Relaxed structures from a DFT study of an O vacancy near the interface of La-doped HfO2/SiO2 on Si(001)

They can include metastable forms and reference structures, such as a clean host or a free molecule. Learned potentials proposed many of the starting structures, and made any amorphous part.

A reaction's end (H5Hf29La4O127Si122, charge +1), relaxed in r2SCAN:
287
Lattice="10.8885 0 0 0 10.8885 0 -0.2157 0.2866 38.3443" pbc="T T T"
Si 7.368 1.512 0.15
Si 6.449 6.628 0.338
Si 3.564 9.49 0.328
Si 9.257 3.984 0.489
Si 4.324 4.368 0.503
Si 1.647 7.032 0.452
Si 9.972 10.054 0.518
Si 0.708 0.972 0.63
Si 5.536 2.635 1.494
Si 5.329 8.338 1.536
Si 8.021 5.526 1.72
Si -0.001 8.219 1.665
Si 2.508 0.048 1.808
Si 8.259 0.101 1.8
Si 10.764 2.792 1.831
Si 2.779 5.53 1.836
Si 4.045 1.435 2.948
Si 6.725 4.069 3.041
Si 9.449 6.894 3.002
Si 6.735 9.614 2.968
Si 1.322 4.162 3.081
Si 4.08 6.988 3.103
Si 1.256 9.541 3.188
Si 9.444 1.495 3.254
Si 5.368 0.074 4.357
Si 2.699 2.783 4.389
Si 5.396 5.511 4.39
Si 10.809 5.535 4.393
Si 8.085 8.248 4.367
Si 10.811 0.065 4.51
Si 8.048 2.83 4.528
Si 2.668 8.236 4.503
Si 1.333 1.433 5.798
Si 6.682 1.421 5.802
Si 4.011 4.173 5.76
Si 9.463 4.196 5.802
Si 1.275 6.864 5.801
Si 6.765 6.865 5.761
Si 4.037 9.627 5.792
Si 9.417 9.588 5.792
Si 8.068 0.06 7.14
Si 5.34 2.809 7.146
Si 10.823 2.807 7.128
Si 2.64 5.499 7.139
Si 5.387 8.231 7.12
Si 10.801 8.245 7.144
Si 2.676 0.076 7.17
Si 8.11 5.54 7.168
Si 9.439 1.434 8.477
Si 3.997 1.456 8.531
Si 1.283 4.154 8.505
Si 6.724 4.159 8.501
Si 4.009 6.875 8.482
Si 9.46 6.903 8.526
Si 1.287 9.598 8.511
Si 6.725 9.595 8.505
Si 10.822 0.108 9.848
Si 5.383 0.093 9.855
Si 2.609 2.79 9.88
Si 8.054 2.762 9.855
Si 5.359 5.521 9.86
Si 10.828 5.532 9.855
Si 2.648 8.214 9.864
Si 8.083 8.253 9.87
Si 9.451 4.134 11.14
Si 3.983 4.145 11.205
Si 6.724 6.883 11.223
Si 4.02 9.617 11.175
Si 9.441 9.655 11.184
Si 6.687 1.437 11.292
Si 1.261 1.453 11.277
Si 1.304 6.848 11.261
Si 8.085 5.436 12.494
Si 10.805 8.295 12.504
Si 5.243 2.789 12.642
Si 10.749 2.85 12.603
Si 2.654 5.431 12.635
Si 5.368 8.287 12.555
Si 2.689 10.959 12.563
Si 8.112 10.981 12.614
Si 9.464 6.839 13.751
Si 6.677 4.156 13.904
Si 4.03 6.886 13.881
Si 1.287 9.641 13.879
Si 9.405 1.512 14.007
Si 6.741 9.622 13.963
Si 3.883 1.428 14.107
Si 1.268 4.073 14.073
Si 0.292 0.473 15.106
Si 0.197 5.864 15.137
Si 7.909 7.916 15.09
Si 2.46 8.051 15.148
Si 5.614 5.788 15.207
Si 5.592 0.309 15.3
Si 7.743 2.623 15.319
Si 1.955 2.187 15.422
O 1.323 6.964 15.605
O 6.779 6.875 15.677
O 6.674 1.454 15.783
H 5.014 5.215 16.441
O 8.845 8.38 16.361
H 10.785 10.872 16.445
O 3.156 8.575 16.543
O 10.4 5.463 16.565
O 8.184 3.433 16.679
O 5.014 10.495 16.67
O 1.987 2.372 17.103
Si 3.758 9.798 17.39
O 2.591 10.839 17.712
Si 8.853 8.334 17.953
Si 10.448 5.65 18.143
Si 8.084 3.981 18.187
Si 1.867 1.268 18.309
O 7.18 5.323 18.358
O 7.371 8.003 18.507
O 9.378 9.762 18.451
O 9.818 7.125 18.584
O 0.325 0.846 18.657
O 9.557 4.43 18.722
O 1.04 5.616 18.787
O 4.268 9.217 18.834
O 7.445 2.817 19.09
O 5.127 6.723 19.07
Si 6.751 6.65 19.176
Si 10.236 10.709 19.441
O 2.548 1.703 19.718
Si 4.209 7.86 19.748
O 5.643 0.995 19.877
O 2.733 7.243 20.02
O 3.133 4.671 20.127
Si 1.981 5.8 20.08
Si 6.481 2.301 20.265
O 0.23 9.598 20.289
O 9.278 0.606 20.443
O 5.516 3.593 20.661
O 7.207 6.69 20.733
O 2.772 9.926 20.898
Hf 4.669 10.59 21.026
O 5.008 8.457 21.052
O 0.538 3.127 21.253
Si 4.196 4.314 21.292
O 1.003 5.698 21.403
La 9.869 7.434 21.44
Si 1.314 9.828 21.512
Hf 2.081 1.982 21.635
O 7.357 2.119 21.625
O 9.43 5.023 21.581
O 8.387 9.186 21.628
Si -0.008 4.445 21.966
Hf 8.246 0.295 22.092
O 4.826 5.596 22.052
O 0.982 0.366 22.255
O 3.869 0.934 22.33
Hf 6.711 8.296 22.299
O 6.227 10.397 22.342
O 3.4 3.428 22.383
La 7.258 4.609 22.444
O 0.985 8.625 22.491
O 7.743 6.802 23.144
O 9.495 0.574 23.541
O -0.031 4.179 23.552
O 10.147 7.395 23.731
O 2.561 6.898 23.755
Hf 4.397 6.376 23.893
O 5.249 8.119 23.857
O 1.926 1.993 23.967
O 5.743 2.546 24.055
Hf 3.951 1.749 24.184
O 7.525 9.124 24.331
Hf 0.366 0.824 24.428
O 6.107 5.147 24.44
Hf 1.034 7.937 24.482
Hf 8.573 7.457 24.933
O 1.284 10.012 25.017
O 4.131 10.822 25.068
Hf 5.836 9.701 25.275
Hf 10.659 4.327 25.506
O 0.718 6.079 25.46
O 8.916 5.479 25.584
O 10.384 2.183 25.703
Hf 5.966 3.639 25.744
O 4.107 5.853 25.845
O 4.18 2.658 26.19
O 9.875 8.391 26.213
O 7.654 2.859 26.331
O 2.174 7.978 26.322
O 4.753 8.644 26.576
Hf 2.776 9.879 26.597
O 6.714 10.762 26.714
O 1.472 4.043 26.798
Hf 2.251 5.978 26.765
O 7.38 7.423 26.785
O 1.787 0.8 27.086
O 6.332 5.018 27.317
Hf 5.345 6.809 27.27
Hf 9.143 2.016 27.391
O 9.822 4.133 27.529
Hf 8.271 5.54 27.575
O 9.695 10.935 27.635
Hf 3.27 1.97 27.899
Hf 9.059 8.881 27.939
O 4.133 10.878 27.964
O 3.748 5.989 28.284
O 1.006 6.168 28.398
O 1.851 9.491 28.492
Hf 6.186 0.325 28.56
O -0.137 2.178 28.764
Hf 0.686 4.051 28.767
O 9.031 6.942 28.845
Hf 0.492 0.23 28.922
O 7.646 1.769 28.927
O 5.08 2.091 29.073
O 7.494 9.572 29.136
O 2.539 3.406 29.156
O 5.825 7.144 29.23
O 8.058 4.656 29.425
O 10.459 9.218 29.367
O 2.365 0.93 29.659
Hf 1.236 7.716 29.728
O 3.316 7.997 29.909
Hf 3.265 10.021 30.058
Hf 6.77 3.268 30.154
Hf 4.121 6.088 30.246
O 5.287 10.184 30.189
O 5.161 4.394 30.477
Hf 6.365 8.539 30.49
O -0.048 4.654 30.659
O 2.143 5.823 30.796
Hf 9.16 5.851 30.806
O 0.036 0.537 31.029
O 10.664 7.235 30.974
La 3.65 2.31 31.206
O 7.964 7.584 31.338
O 1.542 9.179 31.274
O 6.16 1.975 31.641
O 1.224 2.926 31.742
O 5.163 7.304 31.71
O 7.924 4.209 31.818
Si 1.396 4.68 31.795
La 9.982 9.213 31.849
O 3.397 10.844 31.93
Si 0.106 1.762 32.103
O 9.457 2.229 32.186
H 7.89 7.378 32.293
O 3.055 4.361 32.443
O 9.281 6.364 32.901
Si 8.56 3.298 33.018
O 0.767 5.269 33.146
Hf 2.401 9.627 33.164
Si 6.087 1.902 33.277
Si 4.769 7.362 33.314
O 3.242 7.87 33.4
O 0.545 1.288 33.611
O 4.846 2.976 33.58
O 4.929 5.785 33.748
O 5.857 0.393 33.767
Si 4.043 4.419 33.752
O 0.37 9.703 33.849
Si 6.727 9.811 33.765
O 7.432 2.538 33.885
Si 10.218 5.508 33.87
O 5.725 8.461 33.995
O 9.506 4.058 34.061
O 3.121 10.631 34.681
Si 0.071 11.075 34.747
O 3.223 4.425 35.105
O 9.442 0.5 35.2
O 10.495 6.131 35.317
O 7.394 9.858 35.29
Si 2.644 0.418 36.05
O 2.77 2.031 35.999
O 1.02 11.02 36.049
Si 8.277 10.811 36.242
Si 2.523 3.592 36.294
O 0.978 4.077 36.341
Si 0.108 5.414 36.682
O 7.313 1.005 37.021
O 3.474 10.678 37.291
O 9.118 9.99 37.364
O 9.712 4.994 37.538
O 0.966 6.525 37.453
H 6.875 7.441 37.45
H 0.87 1.798 37.657
O 3.235 3.975 37.663
O 8.03 3.143 38.215
O 5.124 5.777 38.203
O 2.422 8.497 38.233

A reaction's end (H5Hf29La4O127Si122, charge +1), relaxed in r2SCAN:
287
Lattice="10.8885 0 0 0 10.8885 0 -0.2157 0.2866 38.3443" pbc="T T T"
Si 7.405 1.566 0.214
Si 3.584 9.529 0.329
Si 6.477 6.658 0.356
Si 9.296 4.036 0.507
Si 4.353 4.391 0.509
Si 1.667 7.066 0.455
Si 10.017 10.089 0.602
Si 0.742 1.01 0.661
Si 5.563 2.672 1.527
Si 5.354 8.375 1.541
Si 8.055 5.568 1.742
Si 0.04 8.242 1.71
Si 2.543 0.08 1.826
Si 2.801 5.557 1.833
Si 8.289 0.142 1.852
Si 10.794 2.832 1.851
Si 4.075 1.464 2.972
Si 9.477 6.926 3.033
Si 6.757 9.642 2.989
Si 6.759 4.106 3.061
Si 1.353 4.196 3.099
Si 4.104 7.016 3.105
Si 1.298 9.573 3.215
Si 9.482 1.538 3.288
Si 5.393 0.099 4.38
Si 2.725 2.812 4.407
Si 5.42 5.543 4.401
Si 10.836 5.56 4.415
Si 8.108 8.278 4.388
Si 10.844 0.095 4.532
Si 2.702 8.258 4.522
Si 8.074 2.864 4.553
Si 6.708 1.447 5.82
Si 1.362 1.462 5.819
Si 4.038 4.202 5.774
Si 9.49 4.224 5.825
Si 1.301 6.89 5.818
Si 6.787 6.891 5.777
Si 4.064 9.65 5.812
Si 9.443 9.617 5.808
Si 10.845 2.829 7.147
Si 5.411 8.253 7.139
Si 2.699 0.096 7.186
Si 8.091 0.084 7.156
Si 5.361 2.832 7.16
Si 2.662 5.521 7.154
Si 8.131 5.564 7.185
Si 10.823 8.268 7.158
Si 4.019 1.476 8.544
Si 9.46 1.455 8.493
Si 1.305 4.174 8.52
Si 6.745 4.179 8.515
Si 4.029 6.895 8.496
Si 9.481 6.925 8.539
Si 1.307 9.619 8.525
Si 6.748 9.616 8.52
Si -0.05 0.125 9.861
Si 5.402 0.11 9.867
Si 2.626 2.805 9.892
Si 8.072 2.778 9.868
Si -0.043 5.55 9.867
Si 5.376 5.537 9.871
Si 2.665 8.231 9.876
Si 8.102 8.269 9.883
Si 9.469 4.148 11.15
Si 3.999 4.158 11.216
Si 6.739 6.898 11.232
Si 4.036 9.633 11.186
Si 9.458 9.67 11.194
Si 1.278 1.467 11.288
Si 6.703 1.452 11.304
Si 1.321 6.863 11.271
Si 8.097 5.445 12.499
Si -0.069 8.308 12.511
Si 8.124 0.102 12.622
Si 10.764 2.861 12.612
Si 2.666 5.439 12.643
Si 5.38 8.298 12.562
Si 2.702 10.97 12.574
Si 5.255 2.798 12.652
Si 9.476 6.85 13.749
Si 6.69 4.163 13.909
Si 4.041 6.893 13.884
Si 1.301 9.65 13.89
Si 9.419 1.518 14.011
Si 6.75 9.631 13.97
Si 3.892 1.439 14.118
Si 1.281 4.08 14.084
Si 0.302 0.48 15.115
Si 0.201 5.871 15.136
Si 7.92 7.923 15.089
Si 5.625 5.794 15.211
Si 2.469 8.051 15.152
Si 5.597 0.313 15.309
Si 7.753 2.622 15.318
Si 1.964 2.193 15.438
O 1.328 6.968 15.609
O 6.79 6.881 15.674
O 6.683 1.455 15.785
H 5.022 5.222 16.442
O 8.859 8.383 16.355
H 10.785 10.878 16.45
O 3.173 8.566 16.543
O 10.389 5.463 16.554
O 8.201 3.425 16.675
O 5.015 10.5 16.677
O 1.994 2.37 17.118
Si 3.759 9.796 17.392
O 2.579 10.828 17.697
Si 8.855 8.332 17.948
Si 10.442 5.645 18.133
Si 8.083 3.969 18.183
Si 1.867 1.254 18.317
O 7.173 5.307 18.341
O 9.373 9.761 18.446
O 7.371 7.991 18.488
O 9.818 7.121 18.576
O 0.32 0.844 18.66
O 9.553 4.427 18.719
O 1.038 5.606 18.762
O 4.259 9.215 18.838
O 5.126 6.718 19.04
O 7.445 2.797 19.076
Si 6.748 6.639 19.156
Si 10.234 10.7 19.443
O 2.56 1.663 19.726
Si 4.206 7.843 19.736
O 5.652 0.949 19.863
O 2.733 7.218 20.003
O 3.122 4.64 20.087
Si 1.977 5.777 20.058
Si 6.477 2.265 20.244
O 0.236 9.584 20.271
O 9.273 0.583 20.452
O 5.503 3.553 20.626
O 7.21 6.669 20.71
O 2.772 9.869 20.923
O 5.01 8.431 21.037
Hf 4.659 10.564 21.026
O 0.537 3.114 21.219
Si 4.19 4.291 21.251
O 1.001 5.678 21.381
La 9.864 7.412 21.422
Si 1.302 9.81 21.509
Hf 2.079 1.981 21.641
O 7.347 2.09 21.607
O 9.429 5 21.574
O 8.368 9.157 21.621
Si -0.006 4.423 21.952
O 4.824 5.588 21.982
Hf 8.224 0.264 22.092
O 0.973 0.357 22.235
O 3.857 0.92 22.314
Hf 6.696 8.257 22.294
O 3.4 3.432 22.366
La 7.249 4.577 22.401
O 6.202 10.361 22.36
O 0.928 8.63 22.5
O 7.709 6.747 23.132
O 9.476 0.537 23.534
O -0.013 4.132 23.534
O 2.532 6.894 23.715
O 10.139 7.304 23.697
Hf 4.352 6.321 23.834
O 5.228 8.052 23.837
O 1.924 1.964 23.95
O 5.761 2.382 24.052
Hf 3.94 1.672 24.197
O 7.512 9.064 24.319
Hf 0.358 0.785 24.4
O 6.045 5.025 24.386
Hf 0.997 7.908 24.479
Hf 8.561 7.386 24.906
O 1.262 9.987 25.024
O 4.075 10.74 25.048
Hf 5.821 9.666 25.241
O 0.71 6.035 25.439
Hf 10.665 4.273 25.491
O 8.923 5.403 25.553
O 10.415 2.132 25.697
Hf 6.007 3.515 25.703
O 4.061 5.824 25.786
O 9.887 8.352 26.141
O 4.195 2.589 26.189
O 7.726 2.824 26.31
O 2.16 7.947 26.31
O 4.78 8.61 26.577
Hf 2.777 9.836 26.593
O 6.619 10.884 26.585
Hf 2.231 5.936 26.747
O 7.349 7.282 26.684
O 1.468 4.008 26.803
O 1.815 0.76 27.115
Hf 5.341 6.71 27.164
O 6.302 4.903 27.26
Hf 9.189 1.964 27.394
O 9.832 4.083 27.534
Hf 8.247 5.454 27.541
O 9.754 10.891 27.636
Hf 3.279 1.943 27.915
Hf 9.161 8.817 27.914
O 4.145 10.821 27.996
O 3.742 5.928 28.239
O 1.019 6.15 28.392
Hf 6.202 0.289 28.487
O 1.904 9.452 28.507
O 9.081 6.881 28.728
O -0.112 2.139 28.784
Hf 0.668 4.04 28.788
O 7.444 9.472 28.808
O 7.663 1.728 28.915
Hf 0.535 11.083 28.961
O 5.09 2.045 29.085
O 5.886 6.917 29.124
O 2.531 3.374 29.164
O 8.024 4.658 29.436
O 10.51 9.178 29.375
O 2.406 0.886 29.687
Hf 1.31 7.69 29.713
O 3.406 7.962 29.887
Hf 3.386 9.988 30.027
Hf 6.788 3.229 30.148
Hf 4.147 6.018 30.186
O 5.427 10.098 30.18
Hf 6.47 8.363 30.263
O 5.158 4.322 30.487
O -0.066 4.65 30.667
O 2.174 5.788 30.771
Hf 9.091 5.953 30.825
O -0.159 7.171 30.927
O 0.048 0.505 31.057
O 8.11 7.807 31.107
La 3.648 2.303 31.21
O 1.606 9.136 31.277
O 5.258 7.255 31.627
O 6.181 1.944 31.675
O 1.22 2.915 31.759
O 7.901 4.236 31.828
Si 1.371 4.678 31.773
La 10.034 9.066 31.874
O 3.494 10.811 31.914
Si 0.091 1.75 32.103
O 9.448 2.247 32.163
O 3.062 4.354 32.453
O 9.326 6.443 32.878
Si 8.572 3.33 33.001
H 7.677 9.884 33.018
O 0.796 5.296 33.139
Hf 2.45 9.628 33.131
Si 4.849 7.357 33.207
Si 6.108 1.953 33.3
O 3.345 7.898 33.353
O 0.49 1.285 33.628
O 4.875 3.006 33.61
Si 4.059 4.451 33.743
O 4.971 5.807 33.722
Si 10.239 5.555 33.841
O 5.861 0.443 33.856
O 7.472 2.546 33.9
O 5.805 8.513 33.866
O 0.429 9.679 33.869
O 9.518 4.107 34.03
Si 6.618 9.899 34.077
O 3.134 10.653 34.676
Si 0.077 11.039 34.746
O 3.263 4.471 35.113
O 9.418 0.377 35.202
O 10.515 6.155 35.303
O 7.294 9.852 35.533
Si 2.645 0.448 36.039
O 2.775 2.062 35.984
O 1.021 11.047 36.054
Si 2.557 3.627 36.292
O 1.016 4.123 36.358
Si 8.311 10.823 36.355
Si 0.131 5.455 36.674
O 7.377 1.06 37.085
O 3.481 10.712 37.285
O 0.971 6.582 37.449
O 9.742 5.028 37.542
H 6.906 7.463 37.465
O 9.158 10.002 37.453
H 0.888 1.812 37.674
O 3.289 3.981 37.661
O 5.157 5.803 38.22
O 2.443 8.532 38.244
O 8.052 3.2 38.258

A reaction's end (H5Hf29La4O127Si122, charge +1), relaxed in r2SCAN:
287
Lattice="10.8885 0 0 0 10.8885 0 -0.2157 0.2866 38.3443" pbc="T T T"
Si 7.373 1.511 0.137
Si 6.435 6.622 0.325
Si 3.567 9.494 0.319
Si 1.649 7.037 0.441
Si 9.259 3.987 0.474
Si 4.309 4.367 0.515
Si 9.976 10.058 0.516
Si 0.707 0.981 0.624
Si 5.537 2.636 1.488
Si 5.327 8.338 1.529
Si 8.018 5.528 1.704
Si 0.001 8.222 1.66
Si 2.509 0.053 1.798
Si 8.259 0.104 1.793
Si 10.762 2.799 1.826
Si 2.774 5.542 1.841
Si 4.045 1.438 2.942
Si 6.726 4.073 3.032
Si 9.446 6.896 2.991
Si 6.734 9.617 2.96
Si 1.318 4.168 3.079
Si 4.078 6.997 3.103
Si 9.441 1.501 3.248
Si 1.257 9.547 3.18
Si 5.367 0.076 4.351
Si 2.699 2.787 4.383
Si 5.396 5.515 4.384
Si 10.804 5.54 4.388
Si 8.084 8.251 4.359
Si 10.81 0.07 4.502
Si 8.046 2.834 4.523
Si 2.667 8.244 4.501
Si 1.332 1.438 5.792
Si 6.681 1.424 5.796
Si 4.011 4.177 5.754
Si 9.461 4.2 5.798
Si 1.272 6.869 5.796
Si 6.764 6.868 5.755
Si 4.036 9.633 5.79
Si 9.417 9.591 5.785
Si 8.067 0.063 7.134
Si 5.339 2.812 7.142
Si 10.822 2.81 7.124
Si 2.638 5.503 7.133
Si 5.387 8.235 7.116
Si 10.8 8.249 7.139
Si 2.675 0.08 7.166
Si 8.109 5.543 7.165
Si 9.438 1.437 8.473
Si 3.997 1.46 8.528
Si 1.282 4.157 8.501
Si 6.723 4.162 8.497
Si 4.008 6.878 8.477
Si 9.459 6.906 8.522
Si 1.286 9.601 8.507
Si 6.724 9.599 8.5
Si 10.82 0.111 9.844
Si 5.383 0.096 9.851
Si 2.608 2.794 9.876
Si 8.054 2.764 9.852
Si 5.358 5.524 9.855
Si 10.827 5.535 9.852
Si 2.647 8.217 9.861
Si 8.082 8.255 9.866
Si 9.451 4.136 11.138
Si 3.983 4.147 11.203
Si 6.723 6.885 11.219
Si 4.02 9.619 11.173
Si 9.44 9.657 11.18
Si 6.686 1.44 11.29
Si 1.26 1.455 11.272
Si 1.303 6.851 11.258
Si 8.084 5.438 12.491
Si 10.803 8.297 12.5
Si 8.112 0.094 12.611
Si 5.244 2.792 12.641
Si 10.75 2.852 12.601
Si 2.654 5.432 12.633
Si 5.368 8.289 12.553
Si 2.688 10.961 12.559
Si 9.463 6.842 13.748
Si 6.679 4.158 13.906
Si 4.03 6.887 13.877
Si 1.286 9.643 13.875
Si 9.406 1.512 14.005
Si 6.741 9.623 13.962
Si 3.882 1.431 14.103
Si 1.269 4.073 14.072
Si 0.292 0.474 15.106
Si 0.195 5.864 15.132
Si 7.911 7.918 15.092
Si 2.457 8.051 15.141
Si 5.615 5.791 15.207
Si 5.59 0.312 15.295
Si 7.745 2.622 15.319
Si 1.956 2.187 15.425
O 1.32 6.964 15.601
O 6.78 6.877 15.678
O 6.673 1.454 15.78
H 5.014 5.219 16.44
O 8.85 8.378 16.363
H 10.783 10.873 16.445
O 3.154 8.576 16.534
O 10.398 5.459 16.56
O 8.193 3.419 16.686
O 5.007 10.502 16.666
O 1.989 2.368 17.107
Si 3.755 9.797 17.384
O 2.585 10.832 17.715
Si 8.865 8.328 17.955
Si 10.46 5.645 18.137
Si 8.097 3.971 18.192
Si 1.869 1.264 18.314
O 7.191 5.311 18.361
O 7.386 7.992 18.513
O 9.386 9.757 18.456
O 9.834 7.121 18.583
O 0.325 0.847 18.667
O 9.57 4.426 18.724
O 1.058 5.61 18.767
O 4.274 9.211 18.821
O 7.46 2.809 19.102
O 5.141 6.715 19.068
Si 6.764 6.639 19.178
Si 10.24 10.705 19.449
O 2.554 1.696 19.724
Si 4.224 7.859 19.736
O 5.669 0.97 19.902
O 2.749 7.238 20.01
O 3.142 4.662 20.122
Si 1.995 5.796 20.064
Si 6.495 2.29 20.274
O 0.24 9.594 20.291
O 9.279 0.593 20.457
O 5.522 3.578 20.662
O 7.22 6.675 20.736
O 2.787 9.916 20.904
O 5.029 8.46 21.036
Hf 4.675 10.586 21.057
O 0.544 3.129 21.247
Si 4.205 4.31 21.289
O 1.01 5.703 21.382
La 9.882 7.434 21.444
Si 1.326 9.822 21.512
Hf 2.085 1.986 21.641
O 7.366 2.113 21.638
O 9.443 5.024 21.601
O 8.373 9.179 21.625
Si 0.013 4.451 21.965
O 4.838 5.598 22.038
Hf 8.241 0.284 22.104
O 0.99 0.36 22.252
O 3.866 0.936 22.343
Hf 6.714 8.27 22.298
O 3.411 3.432 22.388
La 7.266 4.598 22.447
O 6.212 10.382 22.414
O 0.996 8.619 22.492
O 7.731 6.783 23.159
O 9.496 0.556 23.541
O 0.031 4.196 23.551
O 2.551 6.865 23.748
O 10.154 7.393 23.731
O 5.224 8.117 23.823
Hf 4.391 6.364 23.885
O 1.913 1.998 23.958
O 5.759 2.48 24.086
Hf 3.935 1.754 24.204
O 7.526 9.095 24.343
Hf 0.373 0.805 24.421
O 6.078 5.098 24.428
Hf 1.043 7.929 24.486
Hf 8.584 7.439 24.945
O 1.275 9.997 25.022
O 4.062 10.818 25.064
Hf 5.814 9.739 25.179
Hf 10.694 4.321 25.502
O 0.712 6.096 25.492
O 8.939 5.446 25.551
O 10.399 2.164 25.697
Hf 5.981 3.607 25.753
O 4.118 5.896 25.845
O 4.182 2.647 26.209
O 9.862 8.416 26.211
O 2.201 7.983 26.322
O 7.711 2.956 26.389
O 4.828 8.681 26.545
O 6.62 10.981 26.535
Hf 2.784 9.877 26.607
O 1.499 4.046 26.795
Hf 2.27 5.976 26.775
O 7.407 7.349 26.779
O 1.839 0.793 27.072
O 6.285 5.003 27.307
Hf 5.371 6.824 27.266
Hf 9.196 2.004 27.395
O 9.867 4.116 27.528
Hf 8.261 5.451 27.536
O 9.681 10.917 27.683
Hf 3.261 1.969 27.921
Hf 9.062 8.789 27.962
O 4.152 10.791 28.079
O 3.764 6.007 28.285
Hf 6.23 0.361 28.419
O 1.061 6.169 28.419
O 1.829 9.5 28.511
O 9.157 6.837 28.719
O -0.12 2.164 28.774
Hf 0.679 4.069 28.783
O 7.651 1.769 28.914
O 7.323 9.524 28.889
Hf 0.445 11.082 29.005
O 5.083 2.081 29.059
O 2.539 3.408 29.152
O 5.862 7.085 29.235
O 8.019 4.655 29.428
O 10.428 9.179 29.415
O 2.336 0.932 29.678
Hf 1.257 7.725 29.742
O 3.38 8.038 29.902
Hf 3.273 10.046 30.049
Hf 6.751 3.262 30.15
Hf 4.151 6.103 30.236
O 5.436 10.339 30.386
O 5.13 4.371 30.508
Hf 6.487 8.454 30.498
O -0.053 4.672 30.649
O 2.183 5.82 30.821
Hf 9.113 5.916 30.816
O -0.153 7.189 30.993
O 8.149 7.731 30.997
O -0.019 0.525 31.06
H 5.592 10.936 31.148
La 3.593 2.369 31.217
O 1.583 9.225 31.25
O 6.118 1.907 31.637
O 1.191 2.928 31.731
O 5.218 7.309 31.703
O 7.876 4.212 31.816
Si 1.358 4.698 31.798
O 3.455 10.868 31.917
La 9.927 9.059 31.96
Si 0.08 1.76 32.116
O 9.448 2.266 32.223
O 2.996 4.34 32.51
O 9.271 6.447 32.874
Si 8.523 3.327 33.025
O 0.72 5.274 33.15
Hf 2.421 9.647 33.148
Si 6.061 1.892 33.284
Si 4.789 7.365 33.298
O 3.261 7.888 33.351
O 0.555 1.283 33.611
O 4.83 2.975 33.57
O 4.918 5.786 33.723
O 5.849 0.376 33.766
Si 4.031 4.424 33.772
Si 6.725 9.788 33.767
O 7.405 2.535 33.88
Si 10.172 5.563 33.857
O 0.412 9.69 33.878
O 5.711 8.466 34.02
O 9.419 4.137 34.071
O 3.131 10.654 34.669
Si 0.093 11.068 34.752
O 9.46 0.491 35.197
O 3.287 4.445 35.166
O 10.476 6.171 35.309
O 7.417 9.851 35.277
Si 2.658 0.431 36.047
O 2.776 2.046 35.999
O 1.036 11.03 36.059
Si 8.291 10.808 36.234
Si 2.52 3.604 36.308
O 0.977 4.101 36.294
Si 0.104 5.431 36.657
O 7.322 1.001 37.009
O 3.491 10.683 37.283
O 0.968 6.529 37.443
H 6.855 7.433 37.434
O 9.125 9.987 37.362
O 9.719 4.993 37.523
H 0.86 1.814 37.651
O 3.176 3.967 37.71
O 8.034 3.143 38.201
O 5.106 5.77 38.196
O 2.423 8.503 38.223
